Relaxed structures from a DFT study of the hcp Ru(0001) / 2 atomic planes of hcp Ti(0001) / hcp Ru(0001) junction

They can include metastable forms and reference structures, such as a clean host or a free molecule. Learned potentials proposed many of the starting structures, and made any amorphous part.

The stack (Ru158Ti26), relaxed in r2SCAN under constraints:
184
Lattice="10.7396 0 0 -5.3698 9.3007 0 0 0 37" pbc="T T F"
Ru 0 1.55 6.5
Ru 2.685 1.55 6.5
Ru 5.37 1.55 6.5
Ru 8.055 1.55 6.5
Ru -1.342 3.875 6.5
Ru 1.342 3.875 6.5
Ru 4.027 3.875 6.5
Ru 6.712 3.875 6.5
Ru -2.685 6.2 6.5
Ru 0 6.2 6.5
Ru 2.685 6.2 6.5
Ru 5.37 6.2 6.5
Ru -4.027 8.526 6.5
Ru -1.342 8.526 6.5
Ru 1.342 8.526 6.5
Ru 4.027 8.526 6.5
Ru 0 0 8.639
Ru 2.685 0 8.639
Ru 5.37 0 8.639
Ru 8.055 0 8.639
Ru -1.342 2.325 8.639
Ru 1.342 2.325 8.639
Ru 4.027 2.325 8.639
Ru 6.712 2.325 8.639
Ru -2.685 4.65 8.639
Ru 0 4.65 8.639
Ru 2.685 4.65 8.639
Ru 5.37 4.65 8.639
Ru -4.027 6.976 8.639
Ru -1.342 6.976 8.639
Ru 1.342 6.976 8.639
Ru 4.027 6.976 8.639
Ru 0.013 1.543 10.784
Ru 2.684 1.548 10.779
Ru 5.367 1.538 10.775
Ru 8.06 1.538 10.769
Ru -1.338 3.872 10.753
Ru 1.357 3.873 10.772
Ru 4.031 3.872 10.782
Ru 6.707 3.862 10.766
Ru -2.697 6.206 10.764
Ru -0.006 6.21 10.763
Ru 2.689 6.201 10.78
Ru 5.367 6.199 10.782
Ru -4.034 8.526 10.793
Ru -1.356 8.53 10.783
Ru 1.341 8.526 10.779
Ru 4.033 8.525 10.786
Ru 8.052 4.647 12.85
Ru 0.004 0.009 12.93
Ru 2.659 0.005 12.928
Ru -1.322 2.309 12.865
Ru 1.346 2.338 12.909
Ru 4.028 2.314 12.919
Ru 6.717 2.293 12.877
Ru 2.699 4.646 12.904
Ru 5.387 4.642 12.896
Ru 0.023 4.663 12.853
Ru -1.373 6.979 12.89
Ru 1.33 6.975 12.884
Ru 4.035 6.976 12.918
Ru 6.697 6.984 12.921
Ru -0.015 9.275 12.91
Ru 2.689 9.287 12.911
Ru -1.299 3.903 14.895
Ru 5.395 1.491 15.027
Ru 8.144 1.532 15.043
Ru 6.786 3.772 15.018
Ru -0.072 6.243 15.017
Ru 2.659 6.228 15.04
Ru 2.67 1.571 15.068
Ru 1.361 3.941 15.103
Ru 4.084 3.86 15.055
Ru -2.781 6.119 15.068
Ru 5.322 6.189 15.123
Ru -1.439 8.513 15.09
Ru 1.357 8.489 15.106
Ru 4.021 8.496 15.133
Ru 0.017 1.592 15.2
Ru -4.067 8.508 15.248
Ti 4.222 2.253 17.099
Ti -1.618 3.604 17.147
Ti 3.383 5.048 17.14
Ti -0.127 8.72 17.136
Ti 7.074 1.565 17.151
Ti 6.211 4.487 17.154
Ti 0.631 5.772 17.176
Ti -2.188 6.754 17.244
Ti 2.201 0.168 17.306
Ti 1.293 2.858 17.284
Ti 2.777 7.911 17.288
Ti 10.026 0.717 17.356
Ti 5.651 7.264 17.394
Ti 5.901 2.715 19.406
Ti 3.041 3.332 19.439
Ti 7.88 4.935 19.429
Ti 4.022 0.596 19.466
Ti 8.693 2.115 19.532
Ti -0.018 4.263 19.461
Ti 2.181 6.144 19.478
Ti -0.516 7.083 19.477
Ti 1.481 9.203 19.469
Ti 5.021 5.432 19.557
Ti -3.367 7.796 20.049
Ti 0.813 1.435 20.064
Ti 4.23 8.227 20.088
Ru 5.93 1.154 21.537
Ru 4.555 3.453 21.546
Ru 7.249 3.505 21.526
Ru -2.037 5.758 21.532
Ru 8.803 0.913 21.58
Ru 2.981 1.119 21.572
Ru -0.807 3.415 21.57
Ru 1.875 3.573 21.563
Ru 0.553 5.798 21.636
Ru 3.295 5.814 21.574
Ru 6.054 6.129 21.582
Ru 1.803 8.066 21.566
Ru -0.84 8.181 21.572
Ru -4.798 8.935 21.693
Ru 4.554 0.39 23.725
Ru 7.26 0.368 23.72
Ru 0.558 2.661 23.735
Ru 3.221 2.71 23.725
Ru 5.919 2.705 23.696
Ru 8.596 2.68 23.723
Ru 4.6 5.041 23.726
Ru 7.269 5.032 23.718
Ru -2.182 7.359 23.731
Ru 3.259 7.384 23.736
Ru 1.881 0.362 23.831
Ru 9.97 0.371 23.84
Ru -0.79 5.015 23.76
Ru 1.895 5.039 23.765
Ru 0.527 7.35 23.764
Ru 5.899 7.383 23.838
Ru 0.547 1.161 25.901
Ru 3.238 1.161 25.891
Ru 5.913 1.154 25.863
Ru 8.588 1.154 25.89
Ru -0.803 3.469 25.85
Ru 1.888 3.476 25.867
Ru 4.576 3.478 25.863
Ru 7.257 3.474 25.865
Ru -2.14 5.799 25.863
Ru 0.544 5.8 25.88
Ru 3.24 5.801 25.852
Ru 5.92 5.792 25.889
Ru -3.474 8.121 25.899
Ru -0.802 8.135 25.853
Ru 1.886 8.128 25.865
Ru 4.562 8.123 25.904
Ru 1.887 0.373 28.007
Ru 4.572 0.373 28.007
Ru 7.257 0.373 28.007
Ru 9.942 0.373 28.007
Ru 0.545 2.698 28.007
Ru 3.23 2.698 28.007
Ru 5.914 2.698 28.007
Ru 8.599 2.698 28.007
Ru -0.798 5.023 28.007
Ru 1.887 5.023 28.007
Ru 4.572 5.023 28.007
Ru 7.257 5.023 28.007
Ru -2.14 7.349 28.007
Ru 0.545 7.349 28.007
Ru 3.23 7.349 28.007
Ru 5.914 7.349 28.007
Ru 0.545 1.148 30.146
Ru 3.23 1.148 30.146
Ru 5.914 1.148 30.146
Ru 8.599 1.148 30.146
Ru -0.798 3.473 30.146
Ru 1.887 3.473 30.146
Ru 4.572 3.473 30.146
Ru 7.257 3.473 30.146
Ru -2.14 5.799 30.146
Ru 0.545 5.799 30.146
Ru 3.23 5.799 30.146
Ru 5.914 5.799 30.146
Ru -3.483 8.124 30.146
Ru -0.798 8.124 30.146
Ru 1.887 8.124 30.146
Ru 4.572 8.124 30.146

One of the parted halves (Ru80Ti26), relaxed in r2SCAN with the first 32 atoms held:
106
Lattice="10.7396 0 0 -5.3698 9.3007 0 0 0 37" pbc="T T F"
Ru 0 1.55 6.5
Ru 2.685 1.55 6.5
Ru 5.37 1.55 6.5
Ru 8.055 1.55 6.5
Ru -1.342 3.875 6.5
Ru 1.342 3.875 6.5
Ru 4.027 3.875 6.5
Ru 6.712 3.875 6.5
Ru -2.685 6.2 6.5
Ru 0 6.2 6.5
Ru 2.685 6.2 6.5
Ru 5.37 6.2 6.5
Ru -4.027 8.526 6.5
Ru -1.342 8.526 6.5
Ru 1.342 8.526 6.5
Ru 4.027 8.526 6.5
Ru 0 0 8.639
Ru 2.685 0 8.639
Ru 5.37 0 8.639
Ru 8.055 0 8.639
Ru -1.342 2.325 8.639
Ru 1.342 2.325 8.639
Ru 4.027 2.325 8.639
Ru 6.712 2.325 8.639
Ru -2.685 4.65 8.639
Ru 0 4.65 8.639
Ru 2.685 4.65 8.639
Ru 5.37 4.65 8.639
Ru -4.027 6.976 8.639
Ru -1.342 6.976 8.639
Ru 1.342 6.976 8.639
Ru 4.027 6.976 8.639
Ru 8.055 1.548 10.785
Ru 0.007 1.553 10.785
Ru 2.692 1.557 10.782
Ru 5.367 1.552 10.783
Ru -1.342 3.864 10.783
Ru 1.341 3.875 10.781
Ru 4.019 3.88 10.785
Ru 6.705 3.87 10.774
Ru -2.681 6.19 10.766
Ru 0 6.192 10.784
Ru 2.674 6.205 10.781
Ru 5.362 6.204 10.764
Ru -4.019 8.534 10.771
Ru -1.336 8.523 10.779
Ru 1.341 8.525 10.785
Ru 4.028 8.535 10.777
Ru 0.02 0.004 12.897
Ru 2.707 0.015 12.894
Ru 5.37 0 12.905
Ru -1.329 2.305 12.917
Ru 1.361 2.327 12.924
Ru 4.031 2.344 12.919
Ru 6.712 2.328 12.902
Ru -0.007 4.634 12.924
Ru 8.052 4.628 12.886
Ru 2.67 4.666 12.92
Ru 5.359 4.663 12.886
Ru -4.02 6.975 12.859
Ru -1.348 6.956 12.892
Ru 1.323 6.972 12.918
Ru 4.014 6.989 12.883
Ru 2.69 9.299 12.906
Ru 6.64 3.869 15.048
Ru -2.738 6.128 15.002
Ru 5.356 6.288 14.976
Ru -3.928 8.494 15.003
Ru 0.072 1.528 15.093
Ru 5.383 1.533 15.069
Ru 8.013 1.539 15.075
Ru 2.727 1.565 15.106
Ru -1.387 3.815 15.07
Ru 1.336 3.867 15.072
Ru 4.011 3.955 15.073
Ru -0.051 6.163 15.088
Ru 2.669 6.273 15.076
Ru -1.303 8.47 15.051
Ru 1.346 8.555 15.077
Ru 4.054 8.574 15.058
Ti 3.666 0.167 17.242
Ti 9.461 1.598 17.204
Ti 4.581 2.86 17.212
Ti -0.316 4.477 17.212
Ti 2.542 5.022 17.21
Ti 0.542 7.32 17.245
Ti -4.682 8.751 17.231
Ti 6.643 0.829 17.341
Ti 1.612 2.262 17.324
Ti 7.584 3.723 17.274
Ti 5.448 5.667 17.256
Ti -2.346 6.697 17.274
Ti 3.321 7.896 17.295
Ti 2.087 0.473 19.44
Ti -0.106 2.789 19.414
Ti 3.009 3.468 19.421
Ti 5.796 4.066 19.439
Ti -2 4.911 19.423
Ti 0.914 5.612 19.383
Ti 3.77 6.248 19.433
Ti 6.633 7.06 19.376
Ti 4.529 9.261 19.432
Ti 4.952 1.271 19.476
Ti 7.893 2.045 19.505
Ti -1.119 7.812 19.461
Ti 1.71 8.466 19.516

One of the parted halves (Ru80Ti26, net moment 14.9 μB), relaxed in r2SCAN with the first 32 atoms held:
106
Lattice="10.7396 0 0 -5.3698 9.3007 0 0 0 37" pbc="T T F"
Ru 0 1.55 6.5
Ru 2.685 1.55 6.5
Ru 5.37 1.55 6.5
Ru 8.055 1.55 6.5
Ru -1.342 3.875 6.5
Ru 1.342 3.875 6.5
Ru 4.027 3.875 6.5
Ru 6.712 3.875 6.5
Ru -2.685 6.2 6.5
Ru 0 6.2 6.5
Ru 2.685 6.2 6.5
Ru 5.37 6.2 6.5
Ru -4.027 8.526 6.5
Ru -1.342 8.526 6.5
Ru 1.342 8.526 6.5
Ru 4.027 8.526 6.5
Ru 0 0 8.639
Ru 2.685 0 8.639
Ru 5.37 0 8.639
Ru 8.055 0 8.639
Ru -1.342 2.325 8.639
Ru 1.342 2.325 8.639
Ru 4.027 2.325 8.639
Ru 6.712 2.325 8.639
Ru -2.685 4.65 8.639
Ru 0 4.65 8.639
Ru 2.685 4.65 8.639
Ru 5.37 4.65 8.639
Ru -4.027 6.976 8.639
Ru -1.342 6.976 8.639
Ru 1.342 6.976 8.639
Ru 4.027 6.976 8.639
Ru 5.368 1.549 10.785
Ru 8.057 1.547 10.786
Ru 0.006 1.555 10.784
Ru 2.686 1.554 10.785
Ru -1.342 3.867 10.784
Ru 1.335 3.879 10.784
Ru 4.014 3.875 10.774
Ru 6.714 3.863 10.773
Ru -2.677 6.189 10.774
Ru -0.004 6.2 10.786
Ru 2.673 6.206 10.774
Ru 5.369 6.201 10.756
Ru -4.018 8.534 10.773
Ru -1.341 8.524 10.785
Ru 1.342 8.528 10.786
Ru 4.033 8.538 10.775
Ru 0.024 0.007 12.897
Ru 2.694 0.012 12.91
Ru 5.37 0 12.913
Ru -1.335 2.311 12.926
Ru 1.353 2.338 12.927
Ru 4.021 2.342 12.91
Ru 6.719 2.313 12.91
Ru 5.363 4.637 12.86
Ru 8.05 4.627 12.897
Ru -0.016 4.652 12.926
Ru 2.668 4.667 12.898
Ru -4.01 6.976 12.859
Ru -1.352 6.962 12.911
Ru 1.329 6.977 12.912
Ru 4.02 6.99 12.86
Ru 2.702 9.298 12.911
Ru 5.37 6.202 14.889
Ru 0.051 1.545 15.069
Ru 5.339 1.536 15.068
Ru 8.05 1.521 15.106
Ru 2.71 1.565 15.108
Ru -1.375 3.831 15.072
Ru 6.617 3.838 15.05
Ru 1.319 3.922 15.07
Ru 3.983 3.945 15.055
Ru -2.725 6.127 15.057
Ru -0.026 6.216 15.109
Ru 2.7 6.302 15.053
Ru -3.948 8.463 15.053
Ru -1.318 8.508 15.069
Ru 4.107 8.532 15.057
Ru 1.343 8.558 15.069
Ti 9.468 1.936 17.235
Ti 1.624 2.589 17.235
Ti -0.39 4.775 17.237
Ti 2.449 5.352 17.249
Ti 5.356 6.197 17.228
Ti -4.663 9.141 17.249
Ti 3.676 0.435 17.283
Ti 6.578 1.236 17.285
Ti 4.554 3.225 17.275
Ti 7.545 4.107 17.252
Ti -2.403 6.992 17.276
Ti 0.453 7.627 17.283
Ti 3.186 8.381 17.276
Ti -0.012 3.1 19.423
Ti 5.775 4.498 19.427
Ti 3.675 6.689 19.425
Ti -4.115 7.415 19.426
Ti 9.881 0.254 19.47
Ti 2.051 0.949 19.462
Ti 4.924 1.634 19.515
Ti 7.834 2.389 19.464
Ti 2.877 3.789 19.469
Ti -2.055 5.258 19.472
Ti 0.819 5.961 19.464
Ti -1.21 8.108 19.513
Ti 1.622 8.857 19.515

One of the parted halves (Ru80), relaxed in r2SCAN with the first 32 atoms held:
80
Lattice="10.7396 0 0 -5.3698 9.3007 0 0 0 37" pbc="T T F"
Ru 2.236 0.477 28.135
Ru 4.92 0.477 28.135
Ru 7.605 0.477 28.135
Ru 10.29 0.477 28.135
Ru 0.893 2.802 28.135
Ru 3.578 2.802 28.135
Ru 6.263 2.802 28.135
Ru 8.948 2.802 28.135
Ru -0.449 5.128 28.135
Ru 2.236 5.128 28.135
Ru 4.92 5.128 28.135
Ru 7.605 5.128 28.135
Ru -1.792 7.453 28.135
Ru 0.893 7.453 28.135
Ru 3.578 7.453 28.135
Ru 6.263 7.453 28.135
Ru 0.893 1.252 30.274
Ru 3.578 1.252 30.274
Ru 6.263 1.252 30.274
Ru 8.948 1.252 30.274
Ru -0.449 3.578 30.274
Ru 2.236 3.578 30.274
Ru 4.92 3.578 30.274
Ru 7.605 3.578 30.274
Ru -1.792 5.903 30.274
Ru 0.893 5.903 30.274
Ru 3.578 5.903 30.274
Ru 6.263 5.903 30.274
Ru -3.134 8.228 30.274
Ru -0.449 8.228 30.274
Ru 2.236 8.228 30.274
Ru 4.92 8.228 30.274
Ru 0.893 1.254 21.776
Ru 3.578 1.254 21.776
Ru 6.263 1.253 21.776
Ru 8.947 1.253 21.777
Ru -0.449 3.578 21.776
Ru 2.235 3.578 21.777
Ru 4.92 3.579 21.776
Ru 7.605 3.579 21.776
Ru -1.793 5.904 21.777
Ru 0.893 5.904 21.776
Ru 3.578 5.904 21.776
Ru 6.262 5.904 21.777
Ru -3.134 8.229 21.776
Ru -0.45 8.228 21.776
Ru 2.235 8.229 21.776
Ru 4.921 8.229 21.776
Ru 2.235 0.477 23.839
Ru 4.92 0.477 23.839
Ru 7.605 0.477 23.84
Ru 10.29 0.477 23.839
Ru 0.893 2.803 23.84
Ru 3.578 2.803 23.84
Ru 6.263 2.802 23.84
Ru 8.947 2.803 23.84
Ru -0.45 5.127 23.84
Ru 2.235 5.128 23.84
Ru 4.92 5.128 23.84
Ru 7.605 5.128 23.84
Ru -1.792 7.453 23.84
Ru 0.892 7.453 23.84
Ru 3.578 7.453 23.84
Ru 6.263 7.453 23.84
Ru 0.893 1.253 25.996
Ru 3.578 1.254 25.995
Ru 6.263 1.253 25.995
Ru 8.948 1.253 25.995
Ru -0.449 3.579 25.996
Ru 2.236 3.579 25.996
Ru 4.921 3.579 25.995
Ru 7.605 3.579 25.995
Ru -1.792 5.904 25.995
Ru 0.893 5.904 25.995
Ru 3.578 5.904 25.995
Ru 6.263 5.904 25.996
Ru -3.134 8.229 25.995
Ru -0.449 8.229 25.995
Ru 2.236 8.229 25.995
Ru 4.921 8.229 25.995
